Relaxed point defects in Mn7Fe3 (P21)

Each is one defect in a periodic cell, named by the atoms that it adds and removes. Nearby atoms may have rearranged, and its site needn't be the most stable one. Unless it was free, the lattice is the bulk crystal's, which may come from another functional.

One Mn vacancy (Fe24Mn55, net moment 87.2 μB), relaxed in r2SCAN:
79
Lattice="6.4597 -6.4 6.4441 6.4597 6.4 6.4441 -13.0141 25.6001 0.0534" pbc="T T T"
Mn -12.688 25.627 0.305
Fe -8.614 18.013 0.436
Fe -2.052 5.204 0.474
Mn -4.594 10.736 0.788
Mn -11.119 23.539 0.819
Mn 0.956 2.178 1.911
Mn -5.649 14.89 1.88
Fe -6.966 17.21 2.053
Fe -0.209 4.634 2.152
Mn -1.364 6.891 2.432
Mn -7.874 19.677 2.409
Mn -2.922 11.19 2.893
Mn -5.39 18.816 2.867
Mn -9.447 24.016 2.945
Mn 2.909 1.594 3.589
Mn -1.147 9.164 3.609
Mn -3.594 14.466 3.559
Mn -7.689 22.012 3.669
Mn -5.248 16.499 4.052
Mn 1.266 3.76 4.187
Fe 0.445 7.387 4.255
Fe -6.142 20.429 4.441
Mn -0.9 11.69 4.59
Mn -7.415 24.498 4.628
Mn 2.557 5.926 5.144
Mn -4.033 18.706 5.153
Fe 3.63 3.588 5.267
Fe -2.884 16.4 5.288
Mn 4.556 1.116 5.696
Mn 4.563 7.569 5.708
Mn -1.945 13.949 5.683
Mn -1.924 20.328 5.699
Fe 2.043 1.99 6.046
Fe 2.024 8.399 5.996
Fe -4.476 14.823 6.033
Fe -4.452 21.175 6.05
Mn 6.146 -3.178 6.225
Mn 6.125 3.228 6.17
Mn -0.365 9.587 6.199
Mn -0.398 15.995 6.241
Mn 0.301 6.37 6.685
Mn 0.274 12.81 6.723
Mn -6.212 25.622 6.762
Fe 4.387 5.21 6.879
Fe -2.152 18.001 6.921
Mn -4.635 23.537 7.078
Mn 1.86 10.717 7.248
Fe 2.794 6.83 7.64
Fe 2.769 13.18 7.653
Fe -3.738 19.599 7.686
Fe -3.772 25.994 7.652
Mn 3.93 2.698 7.788
Mn 3.971 9.143 7.797
Mn -2.6 15.51 7.823
Mn -2.602 21.912 7.806
Mn 7.317 2.082 8.258
Mn 0.833 14.899 8.351
Fe 6.046 4.407 8.487
Fe -0.472 17.207 8.526
Mn 5.154 6.899 8.86
Mn -1.379 19.679 8.873
Mn 7.608 6.016 9.286
Mn 1.109 18.823 9.293
Mn -3.165 24.003 9.325
Mn 3.496 11.211 9.357
Mn 9.372 1.574 9.987
Mn 5.307 9.263 10.04
Mn 2.865 14.386 10.033
Mn -1.26 22.024 10.087
Mn 7.761 3.64 10.45
Mn 1.26 16.487 10.524
Fe 6.838 7.629 10.86
Fe 0.322 20.428 10.876
Mn -1.037 24.517 11.033
Mn 5.443 11.684 11.062
Mn 2.452 18.748 11.529
Mn 8.924 5.883 11.579
Fe 10.105 3.607 11.728
Fe 3.607 16.393 11.706

One Fe vacancy (Fe23Mn56, net moment 80.3 μB), relaxed in r2SCAN:
79
Lattice="6.4597 -6.4 6.4441 6.4597 6.4 6.4441 -13.0141 25.6001 0.0534" pbc="T T T"
Mn -6.18 12.809 0.279
Mn -12.667 25.592 0.317
Fe -8.595 17.988 0.44
Fe -2.05 5.198 0.457
Mn -4.603 10.704 0.73
Mn -11.136 23.579 0.92
Mn -9.067 21.967 1.441
Mn 0.903 2.084 1.831
Mn -5.589 14.905 1.902
Fe -0.394 4.357 2.084
Fe -6.905 17.228 2.054
Mn -7.83 19.704 2.393
Mn -1.356 6.848 2.464
Mn 1.142 5.993 2.846
Mn -5.338 18.806 2.841
Mn -2.991 11.151 2.852
Mn -9.471 24.083 2.966
Mn 2.992 1.617 3.536
Mn -1.196 9.208 3.62
Mn -3.533 14.364 3.622
Mn -7.694 22.015 3.665
Mn 1.317 3.649 4.015
Mn -5.181 16.474 4.075
Fe 0.366 7.609 4.413
Fe -6.121 20.405 4.432
Mn -1.074 11.761 4.534
Mn -7.416 24.501 4.637
Mn 2.486 5.894 5.097
Fe 3.637 3.569 5.232
Mn -4.026 18.687 5.162
Fe -2.834 16.387 5.315
Mn 4.588 1.145 5.676
Mn 4.558 7.519 5.681
Mn -1.942 20.304 5.691
Mn -1.954 13.974 5.875
Fe 2.012 1.979 5.972
Fe 2.04 8.412 6.016
Fe -4.451 21.185 6.038
Fe -4.467 14.842 6.088
Mn 6.135 -3.212 6.194
Mn 6.151 3.235 6.189
Mn -0.365 9.627 6.201
Mn -0.385 16.027 6.284
Mn 0.307 12.768 6.625
Fe 4.356 5.16 6.834
Mn -6.216 25.602 6.764
Fe -2.147 18.011 6.934
Mn 1.902 10.73 7.227
Mn -4.638 23.515 7.245
Fe 2.76 6.785 7.608
Fe 2.778 13.202 7.605
Fe -3.732 19.624 7.691
Fe -3.736 26.01 7.686
Mn 3.94 2.684 7.771
Mn 3.963 9.098 7.805
Mn -2.537 21.906 7.792
Mn 7.308 2.114 8.332
Mn 0.859 14.896 8.343
Fe 6.014 4.416 8.509
Fe -0.459 17.224 8.539
Mn 5.086 6.822 8.665
Mn -1.348 19.687 8.89
Mn 1.11 18.811 9.309
Mn 3.551 11.127 9.375
Mn -2.973 24.003 9.355
Mn 7.496 6.196 9.497
Mn 9.351 1.604 10.01
Mn 2.858 14.416 10.023
Mn -1.181 22.023 10.088
Mn 5.48 8.888 10.162
Mn 7.716 3.74 10.494
Mn 1.236 16.483 10.549
Fe 0.364 20.419 10.897
Mn -0.954 24.504 11.04
Mn 5.569 11.625 11.064
Mn 9.035 5.898 11.588
Mn 2.469 18.715 11.596
Fe 10.115 3.588 11.715
Fe 3.588 16.375 11.717
